Relaxed structures: I4/mmm PbF4(001) on P63/mmc Zr2N2S(0001)

3 cells of PbF4(001) on 5 of Zr2N2S(0001), with [110] along [1-100]; the film is strained by +3.3% and −0.6% in the plane and −0.3% along its normal. The learned potential PET-MAD placed the film on the substrate, for up to three pairs of terminations. DFT then relaxed up to 6 Å on each side of the interface, with the rest of the substrate held and the rest of the film rigid, and the same atoms of each slab alone.

The interface (60 F, 40 N, 15 Pb, 20 S and 40 Zr atoms), relaxed in r2SCAN+rVV10:
175
Lattice="0 6.2557 0 -9.0293 -3.1279 0 0 0 60.48" pbc="T T F"
N -7.221 -2.076 7.535
N -9.027 1.052 7.535
N -5.415 1.052 7.535
N -1.803 1.052 7.535
N -3.609 4.18 7.535
Zr -9.027 -1.035 8.073
Zr -5.415 -1.035 8.073
Zr -7.221 2.093 8.073
Zr -3.609 2.092 8.073
Zr -1.804 5.22 8.073
S -7.223 0.002 9.947
S -3.611 0.002 9.947
S 0 0.002 9.947
S -5.417 3.13 9.947
S -1.806 3.13 9.947
Zr -5.42 -1.042 11.843
Zr -7.226 2.085 11.843
Zr -3.615 2.085 11.843
Zr -0.003 2.085 11.843
Zr -1.809 5.213 11.843
N -7.223 -2.085 12.278
N -5.418 1.043 12.278
N -1.806 1.043 12.278
N -3.612 4.17 12.278
N 0 4.17 12.278
N -5.418 -1.043 14.02
N -7.223 2.085 14.02
N -3.612 2.085 14.02
N 0 2.085 14.02
N -1.806 5.213 14.02
Zr -7.223 -2.085 14.465
Zr -5.418 1.043 14.465
Zr -1.806 1.043 14.465
Zr -3.612 4.17 14.465
Zr 0 4.17 14.465
S -7.223 0 16.359
S -3.612 0 16.359
S 0 0 16.359
S -5.418 3.128 16.359
S -1.806 3.128 16.359
Zr -7.223 -2.085 18.254
Zr -5.418 1.043 18.254
Zr -1.806 1.043 18.254
Zr -3.612 4.17 18.254
Zr 0 4.17 18.254
N -5.418 -1.043 18.699
N -7.223 2.085 18.699
N -3.612 2.085 18.699
N 0 2.085 18.699
N -1.806 5.213 18.699
N -7.223 -2.085 20.441
N -5.418 1.043 20.441
N -1.806 1.043 20.441
N -3.612 4.17 20.441
N 0 4.17 20.441
Zr -5.418 -1.043 20.886
Zr -7.223 2.085 20.886
Zr -3.612 2.085 20.886
Zr 0 2.085 20.886
Zr -1.806 5.213 20.886
S -7.223 0 22.78
S -3.612 0 22.78
S 0 0 22.78
S -5.418 3.128 22.78
S -1.806 3.128 22.78
Zr -5.418 -1.043 24.675
Zr -7.223 2.085 24.675
Zr -3.612 2.085 24.675
Zr 0 2.085 24.675
Zr -1.806 5.213 24.675
N -7.223 -2.085 25.12
N -5.418 1.043 25.12
N -1.806 1.043 25.12
N -3.612 4.17 25.12
N 0 4.17 25.12
N -5.417 -1.04 26.847
N -7.228 2.089 26.85
N -1.808 5.214 26.848
N -3.611 2.084 26.852
N -0.007 2.085 26.853
Zr -7.23 -2.083 27.315
Zr -5.418 1.041 27.315
Zr -1.808 1.042 27.346
Zr -3.606 4.172 27.334
Zr -0.01 4.173 27.34
S -7.244 0.013 29.145
S -5.414 3.144 29.143
S -3.615 -0.009 29.172
S -1.819 3.123 29.205
S -0.02 6.241 29.173
Zr -7.216 -2.077 30.994
Zr -5.454 1.061 30.995
Zr -3.717 4.18 31.236
Zr -8.98 1.042 31.338
Zr -1.836 1.073 31.319
N -1.848 5.206 31.419
N -8.994 -1.098 31.51
N -5.513 -0.979 31.515
N -7.151 2.147 31.511
N -3.693 2.082 31.503
F -0.04 4.239 33.27
F -3.629 4.272 33.324
F -1.907 1.029 33.402
F -5.999 2.853 34.513
F -6.026 -0.568 34.646
F -0.425 2.615 35.248
Pb -4.664 4.249 35.224
F -3.342 2.554 35.318
F -0.423 5.877 35.266
F -3.35 -0.321 35.365
Pb -7.704 1.132 35.552
Pb -1.766 1.119 35.585
F -8.338 -2.014 37.212
F -5.395 1.114 37.202
F -5.191 4.204 37.158
F -2.337 4.242 37.217
F -2.238 1.126 37.522
F -8.345 1.11 37.551
Pb -8.322 -2.011 39.198
F -6.817 -0.449 39.199
F -3.807 -0.447 39.197
Pb -5.312 1.117 39.198
F -6.816 2.681 39.197
F -3.807 2.679 39.199
F -0.797 2.681 39.197
Pb -2.302 4.245 39.198
F -0.797 5.807 39.199
F -8.322 1.116 41.053
F -2.302 1.116 41.053
F -5.312 4.244 41.053
F -8.322 -2.011 41.175
F -5.312 1.116 41.175
F -2.302 4.244 41.175
F -6.816 -0.447 43.029
F -3.807 -0.449 43.031
Pb -8.322 1.117 43.03
Pb -2.302 1.117 43.03
F -6.817 2.679 43.031
F -3.807 2.681 43.029
F -0.797 2.679 43.031
Pb -5.312 4.245 43.03
F -0.797 5.809 43.029
F -8.322 -2.012 44.886
F -5.312 1.116 44.886
F -2.302 4.244 44.886
F -8.322 1.116 45.008
F -2.302 1.116 45.008
F -5.312 4.244 45.008
Pb -8.322 -2.011 46.863
F -6.817 -0.449 46.864
F -3.807 -0.447 46.862
Pb -5.312 1.117 46.863
F -6.816 2.681 46.862
F -3.807 2.679 46.864
F -0.797 2.681 46.862
Pb -2.302 4.245 46.863
F -0.797 5.807 46.864
F -8.322 -2.013 48.832
F -5.312 1.115 48.832
F -2.302 4.243 48.832
F -8.32 1.115 48.899
F -2.3 1.115 48.899
F -5.31 4.243 48.899
F -6.815 -0.451 50.896
F -3.8 -0.454 50.9
Pb -8.318 1.113 50.867
Pb -2.298 1.113 50.867
F -6.81 2.674 50.9
F -3.805 2.677 50.896
F -0.79 2.674 50.9
Pb -5.308 4.241 50.867
F -0.795 5.805 50.896
F -8.322 1.114 52.82
F -2.303 1.114 52.82
F -5.313 4.242 52.82

The strained slab of I4/mmm PbF4(001) alone (60 F and 15 Pb atoms), relaxed in r2SCAN+rVV10:
75
Lattice="0 6.2557 0 -9.0293 -3.1279 0 0 0 33.6" pbc="T T F"
F -8.525 1.135 7.074
F -2.509 1.135 7.069
F -5.516 4.263 7.07
F -7.018 -0.427 8.994
F -4.01 -0.428 8.991
Pb -8.524 1.135 9.026
Pb -2.505 1.135 9.022
F -7.019 2.699 8.994
F -4.008 2.701 8.991
F -1 2.7 8.994
Pb -5.514 4.263 9.023
F -0.998 5.829 8.994
F -8.528 -1.991 10.998
F -8.524 1.135 10.994
F -5.515 1.137 10.998
F -2.506 1.135 10.989
F -5.515 4.263 10.99
F -2.505 4.265 10.998
Pb -8.527 -1.989 12.968
F -7.022 -0.427 12.969
F -4.012 -0.425 12.967
Pb -5.517 1.139 12.968
F -7.022 2.703 12.967
F -4.012 2.701 12.969
F -1.002 2.703 12.967
Pb -2.507 4.267 12.968
F -1.002 5.829 12.969
F -8.527 1.138 14.823
F -2.507 1.138 14.823
F -5.517 4.266 14.823
F -8.527 -1.99 14.945
F -5.517 1.138 14.945
F -2.507 4.266 14.945
F -7.022 -0.425 16.799
F -4.012 -0.427 16.801
Pb -8.527 1.139 16.8
Pb -2.507 1.139 16.8
F -7.022 2.701 16.801
F -4.012 2.703 16.799
F -1.002 2.701 16.801
Pb -5.517 4.267 16.8
F -1.002 5.831 16.799
F -8.527 -1.99 18.656
F -5.517 1.138 18.656
F -2.507 4.266 18.656
F -8.527 1.138 18.778
F -2.507 1.138 18.778
F -5.517 4.266 18.778
Pb -8.527 -1.989 20.633
F -7.022 -0.427 20.634
F -4.012 -0.425 20.632
Pb -5.517 1.139 20.633
F -7.022 2.703 20.632
F -4.012 2.701 20.634
F -1.002 2.703 20.632
Pb -2.507 4.267 20.633
F -1.002 5.829 20.634
F -8.527 -1.991 22.602
F -5.517 1.137 22.602
F -2.507 4.264 22.602
F -8.525 1.137 22.669
F -2.505 1.137 22.669
F -5.515 4.265 22.669
Pb -8.523 1.135 24.637
Pb -2.503 1.135 24.637
Pb -5.513 4.263 24.637
F -7.02 -0.43 24.666
F -4.005 -0.433 24.67
F -7.015 2.695 24.67
F -4.01 2.698 24.666
F -0.996 2.695 24.67
F -1 5.826 24.666
F -8.528 1.135 26.59
F -2.508 1.135 26.59
F -5.518 4.263 26.59
